Relaxed surfaces of Ru2Sn3 (I-42m)

Miller indices refer to the conventional cell with roughly a = 6.8 Å, c = 9.7 Å. A slab's termination, or an adsorbate's site, needn't be the most stable one. Unless it was free, the lattice is the bulk crystal's, which may come from another functional.

A (112) slab (12 Ru and 18 Sn atoms), relaxed in RPBE with the first 10 atoms held:
30
Lattice="7.073 0 0 0 9.769 0 0 0 23.9381" pbc="T T F"
Sn 3.18 4.884 10.743
Ru 5.756 4.884 10.824
Ru 0.955 3.416 10.963
Ru 0.955 6.353 10.963
Sn 5.713 2.442 12.129
Sn 5.713 7.327 12.129
Ru 4.412 0 12.232
Sn 2.344 1.696 12.288
Sn 2.344 8.073 12.288
Sn 0.839 4.884 13.195
Sn 6.634 0 7.116
Ru 4.343 1.372 7.5
Ru 4.343 8.397 7.5
Ru 2.149 0 7.714
Sn 2.041 2.511 8.609
Sn 2.041 7.258 8.609
Ru 0.721 4.884 8.703
Sn 5.745 3.16 8.753
Sn 5.745 6.609 8.753
Sn 4.189 0 9.705
Ru 2.376 0 14.384
Sn 6.889 0 14.453
Ru 4.667 1.465 14.511
Ru 4.667 8.304 14.511
Sn 2.403 2.6 15.42
Sn 2.403 7.169 15.42
Sn 6.156 3.157 15.642
Sn 6.156 6.612 15.642
Ru 0.979 4.884 15.72
Sn 4.06 0 16.78

A (112) slab with H added as an adsorbate (1 H, 12 Ru and 18 Sn atoms), relaxed in RPBE with the first 20 atoms held:
31
Lattice="7.073 0 0 0 9.769 0 0 0 23.9381" pbc="T T F"
Sn 4.06 0 5.908
Sn 6.156 3.157 7.046
Ru 0.979 4.884 6.968
Sn 6.156 6.612 7.046
Sn 2.403 2.6 7.268
Sn 2.403 7.169 7.268
Sn 6.889 0 8.235
Ru 4.667 1.465 8.178
Ru 4.667 8.304 8.178
Ru 2.376 0 8.304
Sn 0.839 4.884 9.493
Sn 2.344 1.696 10.4
Sn 2.344 8.073 10.4
Ru 4.412 0 10.456
Sn 5.713 2.442 10.559
Sn 5.713 7.327 10.559
Ru 0.955 3.416 11.725
Ru 0.955 6.353 11.725
Sn 3.18 4.884 11.945
Ru 5.756 4.884 11.864
Sn 4.119 -0.001 12.995
Sn 5.713 3.213 13.957
Ru 0.734 4.883 13.965
Sn 5.715 6.557 13.956
Sn 1.999 2.478 14.099
Sn 2.003 7.287 14.099
Ru 2.105 9.767 15.031
Ru 4.355 1.394 15.187
Ru 4.356 8.374 15.188
Sn 6.631 0.002 15.257
H 3.549 -0.001 16.207

A (112) slab with H added as an adsorbate (1 H, 12 Ru and 18 Sn atoms), relaxed in RPBE with the first 20 atoms held:
31
Lattice="7.073 0 0 0 9.769 0 0 0 23.9381" pbc="T T F"
Sn 4.06 0 5.908
Sn 6.156 3.157 7.046
Ru 0.979 4.884 6.968
Sn 6.156 6.612 7.046
Sn 2.403 2.6 7.268
Sn 2.403 7.169 7.268
Sn 6.889 0 8.235
Ru 4.667 1.465 8.178
Ru 4.667 8.304 8.178
Ru 2.376 0 8.304
Sn 0.839 4.884 9.493
Sn 2.344 1.696 10.4
Sn 2.344 8.073 10.4
Ru 4.412 0 10.456
Sn 5.713 2.442 10.559
Sn 5.713 7.327 10.559
Ru 0.955 3.416 11.725
Ru 0.955 6.353 11.725
Sn 3.18 4.884 11.945
Ru 5.756 4.884 11.864
Sn 4.16 0.004 12.983
Sn 5.747 3.175 13.94
Ru 0.708 4.919 13.975
Sn 5.689 6.578 13.951
Sn 2.078 2.585 14.108
Sn 1.938 7.324 14.105
Ru 2.17 0.048 14.939
Ru 4.36 1.371 15.19
Ru 4.342 8.351 15.249
Sn 6.622 9.747 15.486
H 5.394 7.671 16.318
